Relaxed structures: P-3m1 Ni2In3(0001) on R-3m Al4C3(0001)

4 cells of Ni2In3(0001) on 7 of Al4C3(0001), with [2-1-10] along [41-50]; the film is strained by +0.7% and +0.7% in the plane and −0.1% along its normal. The learned potential PET-MAD placed the film on the substrate, for up to three pairs of terminations. DFT then relaxed up to 6 Å on each side of the interface, with the rest of the substrate held and the rest of the film rigid, and the same atoms of each slab alone.

The interface (84 Al, 63 C, 36 In and 24 Ni atoms), relaxed in r2SCAN+rVV10:
207
Lattice="-1.6652 8.6527 0 -6.6608 -5.7685 0 0 0 53.76" pbc="T T F"
Al -6.663 -3.85 7.159
Al -4.997 -0.966 7.159
Al -1.667 -0.966 7.159
Al -6.662 1.918 7.159
Al -3.332 1.918 7.159
Al -4.997 4.802 7.159
Al -1.667 4.802 7.159
C -4.997 -2.89 7.396
C -6.663 -0.005 7.396
C -3.332 -0.005 7.396
C -4.997 2.879 7.396
C -1.667 2.879 7.396
C -3.332 5.763 7.396
C -1.667 8.647 7.396
Al -4.994 -2.888 9.338
Al -6.659 -0.004 9.338
Al -3.329 -0.004 9.338
Al -8.324 2.881 9.338
Al -4.994 2.881 9.338
Al -1.663 2.881 9.338
Al -3.329 5.765 9.338
C -6.661 -3.849 10.345
C -4.996 -0.965 10.345
C -1.665 -0.965 10.345
C -6.661 1.919 10.345
C -3.33 1.919 10.345
C -4.996 4.804 10.345
C -1.665 4.804 10.345
Al -6.66 -1.928 11.326
Al -3.329 -1.928 11.326
Al -4.994 0.957 11.326
Al -1.664 0.957 11.326
Al -6.66 3.841 11.326
Al -3.329 3.841 11.326
Al -1.664 6.725 11.326
C -6.661 -1.923 13.235
C -3.33 -1.923 13.235
C -4.996 0.961 13.235
C -1.665 0.961 13.235
C -6.661 3.846 13.235
C -3.33 3.846 13.235
C -1.665 6.73 13.235
Al -6.661 -3.846 13.573
Al -4.996 -0.961 13.573
Al -1.665 -0.961 13.573
Al -6.661 1.923 13.573
Al -3.33 1.923 13.573
Al -4.996 4.807 13.573
Al -1.665 4.807 13.573
Al -6.661 -1.923 15.391
Al -3.33 -1.923 15.391
Al -4.996 0.961 15.391
Al -1.665 0.961 15.391
Al -6.661 3.846 15.391
Al -3.33 3.846 15.391
Al -1.665 6.73 15.391
C -6.661 -3.846 15.728
C -4.996 -0.961 15.728
C -1.665 -0.961 15.728
C -6.661 1.923 15.728
C -3.33 1.923 15.728
C -4.996 4.807 15.728
C -1.665 4.807 15.728
Al -6.661 -3.846 17.64
Al -4.996 -0.961 17.64
Al -1.665 -0.961 17.64
Al -6.661 1.923 17.64
Al -3.33 1.923 17.64
Al -4.996 4.807 17.64
Al -1.665 4.807 17.64
C -6.661 -1.923 18.632
C -3.33 -1.923 18.632
C -4.996 0.961 18.632
C -1.665 0.961 18.632
C -6.661 3.846 18.632
C -3.33 3.846 18.632
C -1.665 6.73 18.632
Al -4.996 -2.884 19.623
Al -6.661 0 19.623
Al -3.33 0 19.623
Al 0 0 19.623
Al -4.996 2.884 19.623
Al -1.665 2.884 19.623
Al -3.33 5.768 19.623
C -4.996 -2.884 21.535
C -6.661 0 21.535
C -3.33 0 21.535
C 0 0 21.535
C -4.996 2.884 21.535
C -1.665 2.884 21.535
C -3.33 5.768 21.535
Al -6.661 -1.923 21.872
Al -3.33 -1.923 21.872
Al -4.996 0.961 21.872
Al -1.665 0.961 21.872
Al -6.661 3.846 21.872
Al -3.33 3.846 21.872
Al -1.665 6.73 21.872
Al -4.996 -2.884 23.691
Al -6.661 0 23.691
Al -3.33 0 23.691
Al 0 0 23.691
Al -4.996 2.884 23.691
Al -1.665 2.884 23.691
Al -3.33 5.768 23.691
C -6.661 -1.923 24.028
C -3.33 -1.923 24.028
C -4.996 0.961 24.028
C -1.665 0.961 24.028
C -6.661 3.846 24.028
C -3.33 3.846 24.028
C -1.665 6.73 24.028
Al -3.364 -1.899 25.938
Al -1.666 0.96 25.928
Al -6.668 3.805 25.939
Al -3.294 3.86 25.939
Al -6.661 -1.914 25.951
Al -5.004 0.957 25.95
Al -1.66 6.723 25.95
C -5.007 -2.869 26.921
C -3.349 -0.009 26.915
C -8.311 2.872 26.916
C -5.007 2.867 26.921
C -1.666 2.904 26.917
C -3.314 5.767 26.919
C -6.662 -0.001 27.012
Al -6.69 -3.851 27.883
Al -1.661 -0.939 27.881
Al -3.313 1.902 27.884
Al -4.997 4.808 27.852
Al -5.02 -0.976 28.016
Al -6.637 1.904 28.012
Al -1.666 4.835 28.017
C -4.997 4.806 29.743
C -6.707 -3.847 29.781
C -1.644 -0.93 29.778
C -3.316 1.882 29.783
C -5 -1.013 30.008
C -6.618 1.939 30.006
C -1.705 4.833 30.01
Al -5.016 -3.013 30.078
Al -4.882 2.93 30.067
Al -3.431 5.843 30.077
Al -3.296 -0.012 30.192
Al -0.012 0.028 30.171
Al -1.694 2.856 30.19
Al -6.658 -0.004 30.503
In -4.939 -1.679 32.472
In -6.07 2.306 32.467
In -2.287 5.128 32.472
In -1.653 0.956 32.589
Ni -5.82 -4.329 33.54
Ni -2.479 -1.437 33.521
Ni -6.645 -0.003 33.538
Ni -3.309 2.88 33.534
In -4.979 4.806 34.132
In -4.138 0.51 34.318
In -0.793 3.348 34.313
In -1.681 7.681 34.325
Ni -4.963 -1.943 35.06
Ni -5.793 2.425 35.052
Ni -2.51 5.29 35.064
Ni -1.644 0.968 35.158
In -5.782 -4.333 36.142
In -2.499 -1.468 36.136
In -6.642 -0.004 36.138
In -3.324 2.91 36.141
In -4.975 -1.92 37.695
In -1.645 0.964 37.695
In -5.808 2.406 37.695
In -2.477 5.29 37.695
Ni -5.808 -4.324 38.812
Ni -2.477 -1.44 38.812
Ni -6.64 0.002 38.812
Ni -3.31 2.887 38.812
In -4.143 0.483 39.556
In -0.812 3.367 39.556
In -4.975 4.809 39.556
In -1.645 7.694 39.556
Ni -4.975 -1.92 40.299
Ni -1.645 0.964 40.299
Ni -5.808 2.406 40.299
Ni -2.477 5.29 40.299
In -5.808 -4.324 41.416
In -2.477 -1.44 41.416
In -6.64 0.002 41.416
In -3.31 2.887 41.416
In -4.975 -1.921 42.959
In -1.644 0.964 42.959
In -5.807 2.406 42.959
In -2.477 5.29 42.959
Ni -5.805 -4.325 44
Ni -2.474 -1.44 44
Ni -6.637 0.002 44
Ni -3.307 2.886 44
In -4.139 0.482 44.855
In -0.809 3.366 44.855
In -4.972 4.808 44.855
In -1.641 7.692 44.855
Ni -4.968 -1.92 45.558
Ni -1.637 0.964 45.558
Ni -5.801 2.406 45.558
Ni -2.47 5.291 45.558
In -5.798 -4.323 46.638
In -2.467 -1.439 46.638
In -6.63 0.003 46.638
In -3.3 2.888 46.638

The strained slab of P-3m1 Ni2In3(0001) alone (36 In and 24 Ni atoms), relaxed in r2SCAN+rVV10:
60
Lattice="-1.6652 8.6527 0 -6.6608 -5.7685 0 0 0 28" pbc="T T F"
In -4.99 -1.933 6.915
In -1.66 0.951 6.915
In -5.823 2.393 6.915
In -2.492 5.278 6.915
Ni -5.823 -4.338 7.962
Ni -2.493 -1.454 7.962
Ni -6.656 -0.012 7.962
Ni -3.326 2.872 7.962
In -4.159 0.468 8.691
In -0.828 3.353 8.691
In -4.991 4.795 8.691
In -1.661 7.679 8.691
Ni -4.991 -1.932 9.543
Ni -1.66 0.953 9.543
Ni -5.823 2.395 9.543
Ni -2.493 5.279 9.543
In -5.825 -4.339 10.571
In -2.495 -1.454 10.571
In -6.658 -0.012 10.571
In -3.327 2.872 10.571
In -4.993 -1.933 12.139
In -1.663 0.951 12.139
In -5.826 2.393 12.139
In -2.496 5.277 12.139
Ni -5.826 -4.337 13.256
Ni -2.496 -1.453 13.256
Ni -6.659 -0.011 13.256
Ni -3.328 2.874 13.256
In -4.161 0.47 14
In -0.83 3.354 14
In -4.993 4.797 14
In -1.663 7.681 14
Ni -4.993 -1.933 14.743
Ni -1.663 0.951 14.743
Ni -5.826 2.393 14.743
Ni -2.496 5.277 14.743
In -5.826 -4.337 15.86
In -2.496 -1.453 15.86
In -6.659 -0.011 15.86
In -3.328 2.874 15.86
In -4.993 -1.934 17.403
In -1.663 0.951 17.403
In -5.825 2.393 17.403
In -2.495 5.277 17.403
Ni -5.823 -4.338 18.444
Ni -2.493 -1.453 18.444
Ni -6.656 -0.011 18.444
Ni -3.325 2.873 18.444
In -4.157 0.469 19.299
In -0.827 3.353 19.299
In -4.99 4.795 19.299
In -1.66 7.679 19.299
Ni -4.986 -1.933 20.002
Ni -1.656 0.952 20.002
Ni -5.819 2.394 20.002
Ni -2.488 5.278 20.002
In -5.816 -4.336 21.082
In -2.486 -1.452 21.082
In -6.649 -0.01 21.082
In -3.318 2.875 21.082
